Relaxed structures: Pnma Ni2Si(001) on R-3c Ba3W2O9(01-12)

4 cells of Ni2Si(001) on 1 of Ba3W2O9(01-12), with [010] along [01-1-1]; the film is strained by +2.8% and +0.5% in the plane and −0.9% along its normal. The learned potential PET-MAD placed the film on the substrate, for up to three pairs of terminations. DFT then relaxed up to 6 Å on each side of the interface, with the rest of the substrate held and the rest of the film rigid, and the same atoms of each slab alone.

The interface (24 Ba, 64 Ni, 72 O, 32 Si and 16 W atoms), relaxed in r2SCAN+rVV10:
208
Lattice="7.4355 0 0 0 10.1004 0 0 0 50.4" pbc="T T F"
O 0.381 1.061 7.347
O 4.097 3.995 7.345
O 5.286 6.638 8.152
O 1.572 8.513 8.151
Ba 5.264 1.65 8.343
Ba 1.543 3.405 8.341
W 0.996 0.012 8.676
W 4.714 5.038 8.677
O 2.638 0.845 8.938
O 6.358 4.207 8.937
O 2.86 5.703 9.133
O 6.577 9.451 9.131
Ba 0.081 6.855 9.907
Ba 3.799 8.298 9.905
O 0.157 1.526 10.001
O 3.875 3.525 9.998
O 4.876 5.76 10.677
O 1.159 9.39 10.677
O 1.382 4.233 10.849
O 5.101 0.82 10.851
W 6.721 0.026 11.106
W 3.002 5.028 11.105
Ba 2.436 1.629 11.709
Ba 6.155 3.424 11.71
O 2.516 6.691 11.662
O 6.231 8.463 11.659
O 7.344 0.786 12.62
O 3.624 4.264 12.62
O 7.287 5.863 12.76
O 3.57 9.287 12.76
O 4.693 1.64 13.648
O 0.975 3.41 13.648
Ba 4.75 6.717 13.608
Ba 1.032 8.433 13.608
W 4.206 0 14.251
W 0.488 5.05 14.251
O 2.079 5.877 14.522
O 5.797 9.274 14.522
O 2.296 0.737 14.608
O 6.014 4.313 14.608
Ba 7.015 1.716 15.399
Ba 3.297 3.334 15.399
O 7.015 6.524 15.399
O 3.297 8.627 15.399
O 4.298 0.737 16.191
O 0.58 4.313 16.191
O 4.515 5.877 16.277
O 0.797 9.274 16.277
W 2.388 0 16.548
W 6.106 5.05 16.548
O 1.901 1.64 17.151
O 5.619 3.41 17.151
Ba 1.844 6.717 17.191
Ba 5.562 8.433 17.191
O 6.742 5.863 18.039
O 3.025 9.287 18.039
O 6.712 0.813 18.186
O 2.994 4.237 18.186
Ba 4.175 1.667 19.035
Ba 0.457 3.383 19.035
O 4.117 6.69 19.075
O 0.4 8.461 19.075
W 7.348 0 19.678
W 3.63 5.05 19.678
O 1.504 0.827 19.949
O 5.222 4.223 19.949
O 1.721 5.787 20.034
O 5.439 9.364 20.034
O 6.439 1.474 20.826
O 2.722 3.576 20.826
Ba 6.439 6.766 20.826
Ba 2.722 8.384 20.826
O 3.723 5.787 21.618
O 0.005 9.364 21.618
O 3.94 0.827 21.704
O 0.222 4.223 21.704
W 5.531 0 21.975
W 1.813 5.05 21.975
Ba 1.269 1.667 22.618
Ba 4.986 3.383 22.618
O 1.326 6.69 22.578
O 5.044 8.461 22.578
O 6.163 0.807 23.466
O 2.446 4.234 23.46
O 6.069 5.817 23.621
O 2.384 9.31 23.636
O 3.517 1.653 24.528
O 7.194 3.405 24.521
Ba 3.601 6.736 24.475
Ba 7.293 8.494 24.504
W 3.028 0.013 25.128
W 6.791 5.075 25.108
O 0.964 5.862 25.287
O 4.628 9.302 25.382
O 1.124 0.779 25.514
O 4.798 4.294 25.568
O 5.883 6.546 26.203
Ba 5.917 1.776 26.301
Ba 2.176 3.271 26.306
O 2.12 8.645 26.273
O 6.878 4.36 27.01
O 3.139 0.747 27.059
O 3.39 5.947 27.243
O 7.078 9.322 27.232
W 4.969 5.049 27.404
W 1.269 0.048 27.498
Ba 0.807 6.725 27.86
O 0.683 1.675 28.074
Ba 4.5 8.61 28.066
O 4.417 3.527 28.205
O 5.693 6.013 28.862
O 1.865 9.254 28.946
Ni 0.41 2.478 29.872
Ni 4.142 2.592 29.886
Si 5.978 1.438 30.587
Si 5.928 6.098 30.603
Si 2.268 1.565 30.723
Si 2.254 6.172 30.83
Ni 0.347 7.488 30.754
Ni 4.095 7.478 30.822
Ni 2.228 3.907 31.025
Ni 2.218 9.263 31.04
Ni 5.993 3.815 31.123
Ni 5.951 9.277 31.173
Ni 0.382 0.82 31.819
Ni 4.117 0.84 31.75
Ni 0.337 5.422 31.861
Ni 4.137 5.388 31.898
Si 0.408 3.213 32.188
Si 4.09 3.2 32.179
Si 0.375 8.79 32.447
Si 4.07 8.826 32.452
Ni 5.927 7.207 32.804
Ni 2.214 7.238 32.863
Ni 2.244 2.096 33.018
Ni 5.959 2.078 33
Ni 2.225 4.657 33.504
Ni 5.959 4.638 33.553
Ni 2.225 9.713 33.629
Ni 5.948 9.714 33.66
Si 4.092 0.952 34.133
Si 0.363 5.934 34.084
Si 4.095 5.928 34.102
Si 0.37 0.946 34.16
Ni 0.38 3.213 34.505
Ni 4.084 3.222 34.499
Ni 0.364 8.165 34.562
Ni 4.085 8.168 34.561
Ni 2.235 1.468 35.411
Ni 5.942 1.477 35.412
Ni 2.225 6.495 35.357
Ni 5.948 6.5 35.358
Si 2.228 3.748 35.724
Si 5.946 3.748 35.724
Si 2.228 8.798 35.724
Si 5.946 8.798 35.724
Ni 0.369 5.014 36.361
Ni 4.087 5.014 36.361
Ni 0.369 10.064 36.361
Ni 4.087 10.064 36.361
Ni 0.369 2.491 36.994
Ni 4.087 2.491 36.994
Ni 0.369 7.541 36.994
Ni 4.087 7.541 36.994
Si 2.228 1.226 37.631
Si 5.946 1.226 37.631
Si 2.228 6.276 37.631
Si 5.946 6.276 37.631
Ni 2.228 3.967 37.988
Ni 5.946 3.967 37.988
Ni 2.228 9.018 37.988
Ni 5.946 9.018 37.988
Ni 0.369 0.605 38.816
Ni 4.087 0.605 38.816
Ni 0.369 5.655 38.816
Ni 4.087 5.655 38.816
Si 0.37 3.375 39.213
Si 4.088 3.375 39.213
Si 0.37 8.425 39.213
Si 4.088 8.425 39.213
Ni 2.227 2.078 39.819
Ni 5.945 2.078 39.819
Ni 2.227 7.129 39.819
Ni 5.945 7.129 39.819
Ni 2.229 4.594 40.405
Ni 5.947 4.594 40.405
Ni 2.229 9.645 40.405
Ni 5.947 9.645 40.405
Si 0.371 0.881 41.048
Si 4.088 0.881 41.048
Si 0.371 5.931 41.048
Si 4.088 5.931 41.048
Ni 0.369 3.087 41.493
Ni 4.087 3.087 41.493
Ni 0.369 8.138 41.493
Ni 4.087 8.138 41.493
Ni 2.228 1.47 42.278
Ni 5.946 1.47 42.278
Ni 2.228 6.52 42.278
Ni 5.946 6.52 42.278
Si 2.227 3.806 42.652
Si 5.945 3.806 42.652
Si 2.227 8.856 42.652
Si 5.945 8.856 42.652
Ni 0.368 5.009 43.059
Ni 4.086 5.009 43.059
Ni 0.368 10.059 43.059
Ni 4.086 10.059 43.059

The strained slab of Pnma Ni2Si(001) alone (64 Ni and 32 Si atoms), relaxed in r2SCAN+rVV10:
96
Lattice="7.4355 0 0 0 10.1004 0 0 0 25.92" pbc="T T F"
Ni 0.32 2.607 6.53
Ni 4.047 2.605 6.53
Ni 0.35 7.617 6.654
Ni 4.017 7.617 6.652
Si 2.183 1.428 6.985
Si 5.901 1.413 6.974
Si 2.183 6.339 6.963
Si 5.901 6.401 6.984
Ni 2.183 4.062 7.381
Ni 5.901 4.083 7.37
Ni 2.183 9.216 7.383
Ni 5.901 9.188 7.385
Ni 0.321 0.719 8.17
Ni 4.045 0.717 8.169
Ni 0.322 5.677 8.178
Ni 4.045 5.679 8.179
Si 0.319 3.454 8.579
Si 4.048 3.455 8.579
Si 0.325 8.608 8.61
Si 4.041 8.606 8.609
Ni 5.901 2.166 9.249
Ni 2.183 7.224 9.186
Ni 5.902 7.225 9.216
Ni 2.183 2.168 9.257
Ni 2.183 4.708 9.838
Ni 5.902 4.705 9.836
Ni 2.185 9.762 9.852
Ni 5.901 9.762 9.854
Si 0.325 0.967 10.446
Si 4.042 0.969 10.446
Si 0.325 6.01 10.431
Si 4.042 6.009 10.431
Ni 0.324 3.24 10.826
Ni 4.043 3.241 10.826
Ni 0.326 8.275 10.827
Ni 4.042 8.274 10.827
Ni 2.183 1.53 11.685
Ni 5.901 1.53 11.685
Ni 2.183 6.579 11.669
Ni 5.901 6.578 11.673
Si 2.184 3.823 12.018
Si 5.902 3.823 12.018
Si 2.184 8.873 12.018
Si 5.902 8.873 12.018
Ni 0.325 0.039 12.655
Ni 4.043 0.039 12.655
Ni 0.325 5.089 12.655
Ni 4.043 5.089 12.655
Ni 0.324 2.566 13.288
Ni 4.042 2.566 13.288
Ni 0.324 7.616 13.288
Ni 4.042 7.616 13.288
Si 2.184 1.301 13.925
Si 5.902 1.301 13.925
Si 2.184 6.351 13.925
Si 5.902 6.351 13.925
Ni 2.184 4.042 14.282
Ni 5.902 4.042 14.282
Ni 2.184 9.092 14.282
Ni 5.902 9.092 14.282
Ni 0.324 0.68 15.11
Ni 4.042 0.68 15.11
Ni 0.324 5.73 15.11
Ni 4.042 5.73 15.11
Si 0.325 3.45 15.507
Si 4.043 3.45 15.507
Si 0.325 8.5 15.507
Si 4.043 8.5 15.507
Ni 2.183 2.153 16.112
Ni 5.9 2.153 16.112
Ni 2.183 7.203 16.112
Ni 5.9 7.203 16.112
Ni 2.184 4.669 16.699
Ni 5.902 4.669 16.699
Ni 2.184 9.719 16.699
Ni 5.902 9.719 16.699
Si 0.326 0.956 17.341
Si 4.044 0.956 17.341
Si 0.326 6.006 17.341
Si 4.044 6.006 17.341
Ni 0.324 3.162 17.786
Ni 4.042 3.162 17.786
Ni 0.324 8.212 17.786
Ni 4.042 8.212 17.786
Ni 2.184 1.544 18.572
Ni 5.902 1.544 18.572
Ni 2.184 6.595 18.572
Ni 5.902 6.595 18.572
Si 2.182 3.881 18.946
Si 5.9 3.881 18.946
Si 2.182 8.931 18.946
Si 5.9 8.931 18.946
Ni 0.324 0.034 19.353
Ni 4.041 0.034 19.353
Ni 0.324 5.084 19.353
Ni 4.041 5.084 19.353

The interface (24 Ba, 64 Ni, 72 O, 32 Si and 16 W atoms), relaxed in r2SCAN+rVV10:
208
Lattice="7.4355 0 0 0 10.1004 0 0 0 50.4" pbc="T T F"
O 0.381 1.061 7.177
O 4.097 3.995 7.175
O 5.286 6.638 7.982
O 1.572 8.513 7.981
Ba 5.264 1.65 8.173
Ba 1.543 3.405 8.172
W 0.996 0.012 8.506
W 4.714 5.038 8.507
O 2.638 0.845 8.768
O 6.358 4.207 8.768
O 2.86 5.703 8.963
O 6.577 9.451 8.961
Ba 0.081 6.855 9.737
Ba 3.799 8.298 9.736
O 0.157 1.526 9.831
O 3.875 3.525 9.828
O 4.876 5.76 10.507
O 1.159 9.39 10.507
O 5.101 0.82 10.682
O 1.382 4.233 10.68
W 6.721 0.026 10.936
W 3.002 5.028 10.936
Ba 2.436 1.629 11.54
Ba 6.155 3.424 11.54
O 2.516 6.691 11.493
O 6.231 8.463 11.489
O 7.344 0.786 12.451
O 3.624 4.264 12.45
O 7.287 5.863 12.59
O 3.57 9.287 12.59
Ba 4.75 6.717 13.438
Ba 1.032 8.433 13.438
O 4.693 1.64 13.478
O 0.975 3.41 13.478
W 4.206 0 14.081
W 0.488 5.05 14.081
O 2.296 0.737 14.438
O 6.014 4.313 14.438
O 2.079 5.877 14.352
O 5.797 9.274 14.352
Ba 7.015 1.716 15.23
Ba 3.297 3.334 15.23
O 7.015 6.524 15.23
O 3.297 8.627 15.23
O 4.298 0.737 16.022
O 0.58 4.313 16.022
O 4.515 5.877 16.108
O 0.797 9.274 16.108
W 2.388 0 16.378
W 6.106 5.05 16.378
O 1.901 1.64 16.981
O 5.619 3.41 16.981
Ba 1.844 6.717 17.021
Ba 5.562 8.433 17.021
O 6.742 5.863 17.87
O 3.025 9.287 17.87
O 6.712 0.813 18.017
O 2.994 4.237 18.017
Ba 4.175 1.667 18.865
Ba 0.457 3.383 18.865
O 4.117 6.69 18.905
O 0.4 8.461 18.905
W 7.348 0 19.508
W 3.63 5.05 19.508
O 1.504 0.827 19.779
O 5.222 4.223 19.779
O 1.721 5.787 19.865
O 5.439 9.364 19.865
O 6.439 1.474 20.657
O 2.722 3.576 20.657
Ba 6.439 6.766 20.657
Ba 2.722 8.384 20.657
O 3.723 5.787 21.448
O 0.005 9.364 21.448
O 3.94 0.827 21.534
O 0.222 4.223 21.534
W 5.531 0 21.805
W 1.813 5.05 21.805
Ba 1.269 1.667 22.448
Ba 4.986 3.383 22.448
O 1.326 6.69 22.408
O 5.044 8.461 22.408
O 6.164 0.812 23.294
O 2.445 4.232 23.291
O 6.092 5.886 23.451
O 2.381 9.225 23.562
O 3.501 1.614 24.31
O 7.208 3.451 24.345
Ba 3.603 6.732 24.319
Ba 7.291 8.495 24.363
W 6.78 5.113 24.936
W 3.06 0.003 25.001
O 0.953 5.906 25.16
O 1.105 0.717 25.335
O 4.812 4.351 25.323
O 4.661 9.296 25.257
Ba 2.157 3.334 26.071
O 5.884 6.569 26.088
Ba 5.859 1.797 26.15
O 2.162 8.683 26.29
O 3.147 0.818 26.844
O 6.849 4.375 26.83
O 3.412 5.941 27.066
W 4.955 4.982 27.232
O 7.148 9.304 27.23
W 1.249 0.182 27.306
O 0.636 1.799 27.676
O 4.361 3.419 27.776
Ba 0.724 6.732 27.785
Ba 4.447 8.518 27.936
O 5.657 5.732 28.818
O 1.966 9.886 29.029
Si 5.852 0.582 30.368
Si 2.082 0.81 30.427
Si 2.205 5.621 30.444
Si 5.788 6.088 30.466
Ni 2.116 3.123 30.737
Ni 5.829 2.891 30.805
Ni 2.124 8.009 30.817
Ni 5.874 8.299 30.814
Ni 3.967 1.367 31.475
Ni 0.254 1.456 31.523
Ni 0.287 6.483 31.485
Ni 3.965 6.638 31.578
Si 0.241 3.776 31.793
Si 3.969 8.946 31.79
Si 3.985 3.661 31.85
Si 0.296 8.782 31.898
Ni 5.8 4.958 32.398
Ni 2.092 10.021 32.503
Ni 2.138 4.938 32.579
Ni 5.87 10.045 32.598
Ni 2.136 2.421 33.196
Ni 5.819 2.418 33.212
Ni 2.089 7.454 33.223
Ni 5.872 7.467 33.207
Si 0.262 1.15 33.792
Si 3.979 1.114 33.772
Si 0.259 6.148 33.765
Si 3.983 6.191 33.8
Ni 0.251 3.871 34.101
Ni 3.987 3.909 34.125
Ni 3.975 8.915 34.094
Ni 0.267 8.961 34.152
Ni 2.127 0.552 34.992
Ni 5.834 0.562 35.017
Ni 2.114 5.595 35.011
Ni 5.846 5.586 34.979
Si 2.12 3.333 35.349
Si 5.837 3.328 35.361
Si 2.126 8.386 35.361
Si 5.833 8.394 35.356
Ni 0.262 2.039 35.977
Ni 3.98 2.039 35.977
Ni 0.262 7.089 35.977
Ni 3.98 7.089 35.977
Ni 0.263 4.562 36.605
Ni 3.98 4.562 36.605
Ni 0.263 9.612 36.605
Ni 3.98 9.612 36.605
Si 2.12 0.777 37.244
Si 5.838 0.777 37.244
Si 2.12 5.827 37.244
Si 5.838 5.827 37.244
Ni 2.12 3.086 37.604
Ni 5.838 3.086 37.604
Ni 2.12 8.136 37.604
Ni 5.838 8.136 37.604
Ni 0.26 1.406 38.433
Ni 3.978 1.406 38.433
Ni 0.26 6.456 38.433
Ni 3.978 6.456 38.433
Si 0.261 3.693 38.786
Si 3.979 3.693 38.786
Si 0.261 8.743 38.786
Si 3.979 8.743 38.786
Ni 2.118 5.003 39.435
Ni 5.836 5.003 39.435
Ni 2.118 10.053 39.435
Ni 5.836 10.053 39.435
Ni 2.119 2.473 40.077
Ni 5.837 2.473 40.077
Ni 2.119 7.524 40.077
Ni 5.837 7.524 40.077
Si 0.261 1.159 40.679
Si 3.979 1.159 40.679
Si 0.261 6.209 40.679
Si 3.979 6.209 40.679
Ni 0.26 3.954 40.982
Ni 3.978 3.954 40.982
Ni 0.26 9.004 40.982
Ni 3.978 9.004 40.982
Ni 2.119 0.621 41.926
Ni 5.837 0.621 41.926
Ni 2.119 5.671 41.926
Ni 5.837 5.671 41.926
Si 2.12 3.403 42.452
Si 5.838 3.403 42.452
Si 2.12 8.453 42.452
Si 5.838 8.453 42.452
Ni 0.261 2.096 42.712
Ni 3.979 2.096 42.712
Ni 0.261 7.146 42.712
Ni 3.979 7.146 42.712
Ni 0.26 4.65 43.211
Ni 3.977 4.65 43.211
Ni 0.26 9.7 43.211
Ni 3.977 9.7 43.211

The strained slab of Pnma Ni2Si(001) alone (64 Ni and 32 Si atoms), relaxed in r2SCAN+rVV10:
96
Lattice="7.4355 0 0 0 10.1004 0 0 0 25.92" pbc="T T F"
Si 2.115 0.694 6.555
Si 5.829 0.694 6.555
Si 2.112 5.742 6.555
Si 5.833 5.742 6.555
Ni 2.113 3.115 6.882
Ni 5.832 3.115 6.882
Ni 2.114 8.163 6.883
Ni 5.831 8.163 6.883
Ni 0.255 1.454 7.634
Ni 3.972 1.461 7.636
Ni 0.255 6.51 7.636
Ni 3.972 6.503 7.634
Si 0.255 3.749 7.958
Si 3.972 3.758 7.954
Si 0.255 8.807 7.954
Si 3.972 8.798 7.958
Ni 2.111 4.958 8.688
Ni 5.833 4.958 8.688
Ni 2.115 10.008 8.686
Ni 5.829 10.008 8.686
Ni 2.112 2.412 9.3
Ni 5.833 2.412 9.3
Ni 2.115 7.462 9.301
Ni 5.829 7.462 9.301
Si 0.255 1.126 9.895
Si 3.972 1.129 9.896
Si 0.255 6.179 9.896
Si 3.972 6.176 9.895
Ni 0.254 3.883 10.241
Ni 3.972 3.88 10.239
Ni 0.254 8.931 10.239
Ni 3.972 8.934 10.241
Ni 2.113 0.552 11.125
Ni 5.831 0.552 11.125
Ni 2.114 5.602 11.125
Ni 5.831 5.602 11.125
Si 2.113 3.326 11.465
Si 5.831 3.326 11.465
Si 2.113 8.376 11.465
Si 5.831 8.376 11.465
Ni 0.254 2.031 12.095
Ni 3.972 2.031 12.095
Ni 0.254 7.081 12.095
Ni 3.972 7.081 12.095
Ni 0.255 4.554 12.723
Ni 3.973 4.554 12.723
Ni 0.255 9.604 12.723
Ni 3.973 9.604 12.723
Si 2.113 0.769 13.361
Si 5.83 0.769 13.361
Si 2.113 5.82 13.361
Si 5.83 5.82 13.361
Ni 2.113 3.078 13.721
Ni 5.83 3.078 13.721
Ni 2.113 8.129 13.721
Ni 5.83 8.129 13.721
Ni 0.253 1.399 14.551
Ni 3.971 1.399 14.551
Ni 0.253 6.449 14.551
Ni 3.971 6.449 14.551
Si 0.254 3.685 14.903
Si 3.971 3.685 14.903
Si 0.254 8.736 14.903
Si 3.971 8.736 14.903
Ni 2.111 4.995 15.553
Ni 5.828 4.995 15.553
Ni 2.111 10.045 15.553
Ni 5.828 10.045 15.553
Ni 2.111 2.466 16.195
Ni 5.829 2.466 16.195
Ni 2.111 7.516 16.195
Ni 5.829 7.516 16.195
Si 0.253 1.151 16.797
Si 3.971 1.151 16.797
Si 0.253 6.202 16.797
Si 3.971 6.202 16.797
Ni 0.253 3.946 17.1
Ni 3.971 3.946 17.1
Ni 0.253 8.996 17.1
Ni 3.971 8.996 17.1
Ni 2.112 0.613 18.044
Ni 5.83 0.613 18.044
Ni 2.112 5.663 18.044
Ni 5.83 5.663 18.044
Si 2.112 3.396 18.57
Si 5.83 3.396 18.57
Si 2.112 8.446 18.57
Si 5.83 8.446 18.57
Ni 0.253 2.089 18.829
Ni 3.971 2.089 18.829
Ni 0.253 7.139 18.829
Ni 3.971 7.139 18.829
Ni 0.252 4.642 19.328
Ni 3.97 4.642 19.328
Ni 0.252 9.693 19.328
Ni 3.97 9.693 19.328

The interface (24 Ba, 64 Ni, 72 O, 32 Si and 16 W atoms), relaxed in r2SCAN+rVV10:
208
Lattice="7.4355 0 0 0 10.1004 0 0 0 50.4" pbc="T T F"
O 0.381 1.061 7.223
O 4.097 3.995 7.22
O 5.286 6.638 8.027
O 1.572 8.513 8.026
Ba 5.264 1.65 8.219
Ba 1.543 3.405 8.217
W 0.996 0.012 8.552
W 4.714 5.038 8.553
O 2.638 0.845 8.814
O 6.358 4.207 8.813
O 2.86 5.703 9.009
O 6.577 9.451 9.007
Ba 0.081 6.855 9.782
Ba 3.799 8.298 9.781
O 0.157 1.526 9.877
O 3.875 3.525 9.873
O 4.876 5.76 10.553
O 1.159 9.39 10.553
O 5.101 0.82 10.727
O 1.382 4.233 10.725
W 6.721 0.026 10.982
W 3.002 5.028 10.981
O 2.516 6.691 11.538
O 6.231 8.463 11.535
Ba 2.436 1.629 11.585
Ba 6.155 3.424 11.586
O 7.344 0.786 12.496
O 3.624 4.264 12.496
O 7.287 5.863 12.635
O 3.57 9.287 12.635
O 4.693 1.64 13.524
O 0.975 3.41 13.524
Ba 4.75 6.717 13.484
Ba 1.032 8.433 13.484
W 4.206 0 14.127
W 0.488 5.05 14.127
O 2.079 5.877 14.397
O 5.797 9.274 14.397
O 2.296 0.737 14.483
O 6.014 4.313 14.483
Ba 7.015 1.716 15.275
Ba 3.297 3.334 15.275
O 7.015 6.524 15.275
O 3.297 8.627 15.275
O 4.298 0.737 16.067
O 0.58 4.313 16.067
O 4.515 5.877 16.153
O 0.797 9.274 16.153
W 2.388 0 16.424
W 6.106 5.05 16.424
O 1.901 1.64 17.027
O 5.619 3.41 17.027
Ba 1.844 6.717 17.067
Ba 5.562 8.433 17.067
O 6.742 5.863 17.915
O 3.025 9.287 17.915
O 6.712 0.813 18.062
O 2.994 4.237 18.062
Ba 4.175 1.667 18.911
Ba 0.457 3.383 18.911
O 4.117 6.69 18.951
O 0.4 8.461 18.951
W 7.348 0 19.553
W 3.63 5.05 19.553
O 1.504 0.827 19.824
O 5.222 4.223 19.824
O 1.721 5.787 19.91
O 5.439 9.364 19.91
O 6.439 1.474 20.702
O 2.722 3.576 20.702
Ba 6.439 6.766 20.702
Ba 2.722 8.384 20.702
O 3.723 5.787 21.494
O 0.005 9.364 21.494
O 3.94 0.827 21.58
O 0.222 4.223 21.58
W 5.531 0 21.851
W 1.813 5.05 21.851
Ba 1.269 1.667 22.493
Ba 4.986 3.383 22.493
O 1.326 6.69 22.453
O 5.044 8.461 22.453
O 2.453 4.233 23.331
O 6.163 0.802 23.35
O 6.152 5.843 23.433
O 2.261 9.377 23.62
Ba 3.601 6.678 24.337
O 7.252 3.396 24.359
Ba 7.282 8.438 24.39
O 3.474 1.648 24.488
W 6.806 5.06 24.929
W 3.052 10.093 25.094
O 0.966 5.869 25.19
O 4.632 9.249 25.193
O 4.876 4.337 25.314
O 1.078 0.865 25.667
O 5.91 6.558 26.031
Ba 5.884 1.811 26.15
O 2.07 8.641 26.196
Ba 2.201 3.295 26.283
O 6.905 4.341 26.867
O 3.232 0.627 26.978
O 3.373 5.868 27.007
W 5.007 5.057 27.261
O 7.022 9.468 27.308
W 1.28 0.02 27.445
O 4.48 3.462 27.845
Ba 0.741 6.611 27.866
Ba 4.46 8.442 27.864
O 1.178 1.457 28.507
O 5.595 6.084 28.637
O 1.926 8.943 28.851
Ni 1.887 1.785 30.309
Ni 5.759 6.7 30.424
Ni 5.715 1.414 30.522
Ni 2.077 6.385 30.627
Si 2.001 8.811 30.601
Si 2.047 4.01 30.711
Si 5.761 3.682 30.829
Si 5.78 9.016 30.786
Ni 3.774 0.094 31.341
Ni 0.245 0.097 31.419
Ni 0.08 5.114 31.398
Ni 4.014 5.125 31.42
Ni 3.825 2.667 31.846
Ni 0.203 7.725 31.768
Ni 3.865 7.745 31.765
Ni 0.163 2.66 31.956
Si 2.023 1.303 32.512
Si 5.742 6.445 32.598
Si 5.732 1.368 32.677
Si 2.028 6.531 32.757
Ni 5.733 4.108 33.043
Ni 2.021 4.191 32.974
Ni 2.029 9.095 32.965
Ni 5.743 9.137 33.018
Ni 0.18 0.722 33.815
Ni 3.86 0.731 33.791
Ni 0.153 5.834 33.805
Ni 3.895 5.819 33.814
Si 3.864 3.493 34.145
Si 0.175 8.52 34.142
Si 3.88 8.526 34.144
Si 0.174 3.529 34.169
Ni 2.017 2.234 34.736
Ni 5.738 2.236 34.815
Ni 5.744 7.283 34.794
Ni 2.031 7.306 34.871
Ni 2.023 4.763 35.441
Ni 2.028 9.819 35.442
Ni 5.74 9.817 35.444
Ni 5.742 4.77 35.462
Si 0.166 0.971 36.066
Si 3.884 0.971 36.066
Si 0.166 6.021 36.066
Si 3.884 6.021 36.066
Ni 0.166 3.28 36.426
Ni 3.884 3.28 36.426
Ni 0.166 8.33 36.426
Ni 3.884 8.33 36.426
Ni 2.024 1.617 37.269
Ni 5.742 1.617 37.269
Ni 2.024 6.668 37.269
Ni 5.742 6.668 37.269
Si 2.024 3.925 37.627
Si 5.742 3.925 37.627
Si 2.024 8.975 37.627
Si 5.742 8.975 37.627
Ni 0.165 0.141 38.264
Ni 3.883 0.141 38.264
Ni 0.165 5.191 38.264
Ni 3.883 5.191 38.264
Ni 0.166 2.666 38.862
Ni 3.883 2.666 38.862
Ni 0.166 7.716 38.862
Ni 3.883 7.716 38.862
Si 2.026 1.419 39.551
Si 5.743 1.419 39.551
Si 2.026 6.469 39.551
Si 5.743 6.469 39.551
Ni 2.026 4.14 39.868
Ni 5.744 4.14 39.868
Ni 2.026 9.19 39.868
Ni 5.744 9.19 39.868
Ni 0.165 0.791 40.697
Ni 3.883 0.791 40.697
Ni 0.165 5.841 40.697
Ni 3.883 5.841 40.697
Si 0.168 3.496 41.035
Si 3.885 3.496 41.035
Si 0.168 8.546 41.035
Si 3.885 8.546 41.035
Ni 2.024 2.216 41.861
Ni 5.742 2.216 41.861
Ni 2.024 7.266 41.861
Ni 5.742 7.266 41.861
Ni 2.024 4.796 42.269
Ni 5.742 4.796 42.269
Ni 2.024 9.847 42.269
Ni 5.742 9.847 42.269
Si 0.167 0.998 42.968
Si 3.884 0.998 42.968
Si 0.167 6.048 42.968
Si 3.884 6.048 42.968
Ni 0.165 3.362 43.179
Ni 3.883 3.362 43.179
Ni 0.165 8.412 43.179
Ni 3.883 8.412 43.179

The strained slab of Pnma Ni2Si(001) alone (64 Ni and 32 Si atoms), relaxed in r2SCAN+rVV10:
96
Lattice="7.4355 0 0 0 10.1004 0 0 0 25.92" pbc="T T F"
Ni 2.025 1.644 6.613
Ni 5.743 1.644 6.613
Ni 2.025 6.694 6.613
Ni 5.743 6.694 6.613
Si 2.025 3.982 6.852
Si 5.743 3.982 6.852
Si 2.025 9.033 6.852
Si 5.743 9.033 6.852
Ni 0.166 0.193 7.499
Ni 3.884 0.193 7.499
Ni 0.166 5.244 7.499
Ni 3.884 5.244 7.499
Ni 0.166 2.772 7.947
Ni 3.884 2.772 7.947
Ni 0.166 7.822 7.947
Ni 3.884 7.822 7.947
Si 2.025 1.451 8.757
Si 5.743 1.451 8.757
Si 2.025 6.501 8.757
Si 5.743 6.501 8.757
Ni 2.025 4.17 9.119
Ni 5.743 4.17 9.119
Ni 2.025 9.221 9.119
Ni 5.743 9.221 9.119
Ni 0.166 0.805 9.919
Ni 3.884 0.805 9.919
Ni 0.166 5.855 9.919
Ni 3.884 5.855 9.919
Si 0.166 3.547 10.268
Si 3.884 3.547 10.268
Si 0.166 8.597 10.268
Si 3.884 8.597 10.268
Ni 2.025 2.293 10.916
Ni 5.743 2.293 10.916
Ni 2.025 7.344 10.916
Ni 5.743 7.344 10.916
Ni 2.025 4.824 11.56
Ni 5.743 4.824 11.56
Ni 2.025 9.874 11.56
Ni 5.743 9.874 11.56
Si 0.166 1.026 12.18
Si 3.884 1.026 12.18
Si 0.166 6.076 12.18
Si 3.884 6.076 12.18
Ni 0.166 3.335 12.54
Ni 3.884 3.335 12.54
Ni 0.166 8.385 12.54
Ni 3.884 8.385 12.54
Ni 2.025 1.673 13.384
Ni 5.742 1.673 13.384
Ni 2.025 6.723 13.384
Ni 5.742 6.723 13.384
Si 2.025 3.98 13.742
Si 5.742 3.98 13.742
Si 2.025 9.03 13.742
Si 5.742 9.03 13.742
Ni 0.166 0.196 14.378
Ni 3.883 0.196 14.378
Ni 0.166 5.246 14.378
Ni 3.883 5.246 14.378
Ni 0.166 2.721 14.977
Ni 3.884 2.721 14.977
Ni 0.166 7.772 14.977
Ni 3.884 7.772 14.977
Si 2.026 1.474 15.666
Si 5.744 1.474 15.666
Si 2.026 6.525 15.666
Si 5.744 6.525 15.666
Ni 2.026 4.195 15.982
Ni 5.744 4.195 15.982
Ni 2.026 9.245 15.982
Ni 5.744 9.245 15.982
Ni 0.166 0.846 16.811
Ni 3.883 0.846 16.811
Ni 0.166 5.896 16.811
Ni 3.883 5.896 16.811
Si 0.168 3.551 17.149
Si 3.886 3.551 17.149
Si 0.168 8.601 17.149
Si 3.886 8.601 17.149
Ni 2.025 2.272 17.976
Ni 5.742 2.272 17.976
Ni 2.025 7.322 17.976
Ni 5.742 7.322 17.976
Ni 2.024 4.852 18.384
Ni 5.742 4.852 18.384
Ni 2.024 9.902 18.384
Ni 5.742 9.902 18.384
Si 0.167 1.053 19.082
Si 3.885 1.053 19.082
Si 0.167 6.103 19.082
Si 3.885 6.103 19.082
Ni 0.165 3.417 19.294
Ni 3.883 3.417 19.294
Ni 0.165 8.467 19.294
Ni 3.883 8.467 19.294
